Relaxed structures: I-42d CuAlS2(110) on P-4m2 Si3Ge(112) [diamond structure (110)]

2 cells of CuAlS2(110) on 2 of Si3Ge(112), with [1-10] along [11-1]; the film is strained by +4.7% and +3.9% in the plane and −3.2% along its normal. The learned potential PET-MAD placed the film on the substrate, for up to three pairs of terminations. DFT then relaxed up to 6 Å on each side of the interface, with the rest of the substrate held and the rest of the film rigid, and the same atoms of each slab alone.

The interface (20 Al, 20 Cu, 24 Ge, 8 H, 40 S and 72 Si atoms), relaxed in r2SCAN+rVV10:
184
Lattice="0 7.7543 0 -10.9406 0 0 0 0 56" pbc="T T F"
H -7.316 5.804 7.542
H -1.846 5.804 7.542
H -7.36 1.839 7.573
H -1.89 1.839 7.573
H -10.412 3.796 7.558
H -4.942 3.796 7.558
H -10.456 7.722 7.585
H -4.986 7.722 7.585
Si -8.218 1.865 8.799
Si -2.747 1.865 8.799
Si -9.533 3.798 8.766
Si -4.063 3.798 8.766
Ge -8.224 5.775 8.782
Ge -2.754 5.775 8.782
Si -9.588 7.719 8.801
Si -4.117 7.719 8.801
Si -6.826 1.853 10.686
Si -1.355 1.853 10.686
Ge -10.935 3.818 10.694
Ge -5.465 3.818 10.694
Si -6.844 5.774 10.721
Si -1.374 5.774 10.721
Si -5.474 7.686 10.714
Si -0.004 7.686 10.714
Ge -8.206 1.874 12.637
Ge -2.736 1.874 12.637
Si -8.204 5.747 12.642
Si -2.733 5.747 12.642
Si -9.567 7.663 12.618
Si -4.096 7.663 12.618
Si -9.575 3.836 12.661
Si -4.104 3.836 12.661
Si -6.838 1.885 14.593
Si -1.368 1.885 14.593
Si -5.47 3.805 14.574
Si 0 3.805 14.574
Si -6.838 5.724 14.555
Si -1.368 5.724 14.555
Ge -5.47 7.682 14.574
Ge 0 7.682 14.574
Si -8.205 1.875 16.513
Si -2.735 1.875 16.513
Si -9.573 3.794 16.494
Si -4.103 3.794 16.494
Ge -8.205 5.752 16.513
Ge -2.735 5.752 16.513
Si -9.573 7.71 16.532
Si -4.103 7.71 16.532
Si -6.838 1.865 18.432
Si -1.368 1.865 18.432
Ge -5.47 3.823 18.451
Ge 0 3.823 18.451
Si -6.838 5.781 18.471
Si -1.368 5.781 18.471
Si -5.47 7.7 18.451
Si 0 7.7 18.451
Ge -8.205 1.893 20.39
Ge -2.735 1.893 20.39
Si -9.573 3.851 20.409
Si -4.103 3.851 20.409
Si -8.205 5.77 20.39
Si -2.735 5.77 20.39
Si -9.573 7.69 20.371
Si -4.103 7.69 20.371
Si -6.838 1.922 22.348
Si -1.368 1.922 22.348
Si -5.47 3.841 22.328
Si 0 3.841 22.328
Si -6.838 5.76 22.309
Si -1.368 5.76 22.309
Ge -5.47 7.718 22.328
Ge 0 7.718 22.328
Si -9.573 3.831 24.248
Si -4.103 3.831 24.248
Si -8.205 1.911 24.267
Si -2.735 1.911 24.267
Ge -8.205 5.789 24.267
Ge -2.735 5.789 24.267
Si -9.573 7.746 24.286
Si -4.103 7.746 24.286
Si -6.842 1.892 26.203
Si -1.374 1.883 26.198
Ge -5.466 3.844 26.197
Ge -0.005 3.841 26.193
Si -6.838 5.798 26.235
Si -1.366 5.806 26.241
Si -10.938 7.725 26.197
Si -5.476 7.722 26.193
Si -9.571 3.866 28.136
Si -9.611 7.694 28.129
Si -4.107 7.703 28.099
Ge -8.221 1.886 28.177
Ge -2.743 1.915 28.168
Si -4.128 3.862 28.162
Si -8.217 5.797 28.162
Si -2.75 5.773 28.172
Si -6.687 1.976 30.026
Si -6.77 5.708 30.034
Si -1.254 5.825 30.017
Si -1.265 1.856 30.051
Si -10.903 3.835 30.074
Ge -5.417 7.69 30.091
Si -5.312 3.874 30.178
Ge -10.759 7.723 30.21
Al -3.809 0.037 31.939
Cu -3.861 3.785 31.913
Al -9.308 3.919 31.923
S -7.923 1.933 31.997
S -2.436 1.902 31.977
S -7.9 5.752 31.982
S -2.463 5.794 32.005
Cu -9.243 7.663 31.982
S -5.142 0.017 33.81
Al -6.429 1.917 33.803
Cu -0.98 1.925 33.769
S -10.614 3.892 33.811
Cu -6.439 5.798 33.772
Al -0.957 5.792 33.803
S -5.153 3.822 33.859
S -10.627 7.704 33.859
S -7.891 1.883 35.561
S -2.408 1.965 35.626
Cu -9.164 3.875 35.628
Al -3.731 3.854 35.621
S -7.877 5.844 35.624
S -2.42 5.76 35.561
Al -9.202 7.732 35.62
Cu -3.696 7.751 35.628
S -10.626 0.028 37.404
Cu -6.447 1.93 37.416
Al -1.003 1.926 37.425
S -10.632 3.825 37.445
S -5.155 3.905 37.404
Al -6.473 5.803 37.425
Cu -0.977 5.807 37.416
S -5.162 7.702 37.445
S -2.428 1.887 39.207
S -7.889 1.967 39.248
Al -9.208 3.864 39.227
Cu -3.713 3.872 39.23
S -7.899 5.764 39.207
S -2.418 5.844 39.248
Cu -9.183 7.749 39.23
Al -3.738 7.741 39.227
S -5.155 0.028 41.015
Al -6.473 1.926 41.035
Cu -0.977 1.93 41.027
S -10.626 3.905 41.015
Cu -6.447 5.807 41.027
Al -1.003 5.803 41.035
S -5.162 3.825 41.056
S -10.632 7.702 41.056
S -7.899 1.887 42.818
Cu -9.183 3.872 42.841
Al -3.738 3.864 42.838
S -2.428 5.764 42.818
Al -9.208 7.741 42.838
Cu -3.713 7.749 42.841
S -2.418 1.967 42.859
S -7.889 5.844 42.859
S -10.671 0.031 44.598
S -10.626 3.829 44.64
S -5.2 3.908 44.598
S -5.156 7.706 44.64
Al -1.028 1.948 44.666
Al -6.499 5.825 44.666
Cu -6.457 1.914 44.76
Cu -0.987 5.791 44.76
S -2.484 1.893 46.426
S -7.954 5.77 46.426
S -7.992 1.881 46.506
Al -9.201 3.825 46.459
S -2.522 5.758 46.506
Al -3.731 7.702 46.459
Cu -4.031 3.682 46.583
Cu -9.501 7.559 46.583
Al -6.033 2.068 47.593
Al -0.562 5.945 47.593
Cu -0.618 1.888 47.72
Cu -6.089 5.765 47.72
S -5.164 0.072 48.186
S -10.634 3.95 48.186
S -5.219 3.857 48.497
S -10.69 7.734 48.497

The strained slab of I-42d CuAlS2(110) alone (20 Al, 20 Cu and 40 S atoms), relaxed in r2SCAN+rVV10:
80
Lattice="0 7.7543 0 -10.9406 0 0 0 0 30.24" pbc="T T F"
S -2.46 1.913 6.751
S -7.931 5.79 6.751
S -7.893 1.991 7.035
S -2.423 5.868 7.035
Cu -3.367 3.811 7.494
Cu -8.838 7.689 7.494
Al -3.307 0.112 7.619
Al -8.777 3.989 7.619
Cu -1.249 1.762 8.661
S -10.725 3.819 8.735
Cu -6.719 5.639 8.661
S -5.255 7.696 8.735
Al -6.48 1.885 8.777
S -5.213 3.82 8.823
Al -1.009 5.762 8.777
S -10.683 7.697 8.823
Cu -9.22 3.837 10.513
Cu -3.75 7.714 10.513
S -7.892 1.877 10.6
S -2.46 1.964 10.647
Al -3.766 3.874 10.593
S -7.93 5.841 10.647
S -2.422 5.755 10.6
Al -9.236 7.751 10.593
S -10.63 0.021 12.393
Cu -6.451 1.923 12.405
Al -1.007 1.919 12.413
S -10.636 3.819 12.434
S -5.159 3.899 12.393
Al -6.477 5.796 12.413
Cu -0.981 5.8 12.405
S -5.166 7.696 12.434
S -2.432 1.88 14.195
S -7.893 1.96 14.237
Al -9.212 3.857 14.216
Cu -3.716 3.866 14.219
S -7.903 5.758 14.195
S -2.422 5.838 14.237
Cu -9.187 7.743 14.219
Al -3.742 7.734 14.216
S -5.159 0.021 16.004
Al -6.477 1.919 16.024
Cu -0.981 1.923 16.016
S -5.166 3.819 16.045
S -10.63 3.899 16.004
Cu -6.451 5.8 16.016
Al -1.007 5.796 16.024
S -10.636 7.696 16.045
S -7.903 1.88 17.806
S -2.422 1.96 17.848
Cu -9.187 3.866 17.83
Al -3.742 3.857 17.827
S -7.893 5.838 17.848
S -2.432 5.758 17.806
Al -9.212 7.734 17.827
Cu -3.716 7.743 17.83
S -10.674 0.024 19.587
S -10.63 3.822 19.629
S -5.204 3.901 19.587
S -5.16 7.7 19.629
Cu -6.461 1.908 19.749
Al -1.032 1.942 19.655
Al -6.503 5.819 19.655
Cu -0.99 5.785 19.749
S -2.488 1.886 21.415
Al -9.205 3.818 21.447
S -7.958 5.763 21.415
Al -3.735 7.695 21.447
S -7.996 1.875 21.495
S -2.526 5.752 21.495
Cu -4.035 3.676 21.572
Cu -9.505 7.553 21.572
Al -6.037 2.061 22.582
Al -0.566 5.938 22.582
Cu -0.622 1.881 22.709
Cu -6.093 5.758 22.709
S -5.167 0.066 23.175
S -10.638 3.943 23.175
S -5.223 3.85 23.486
S -10.694 7.727 23.486
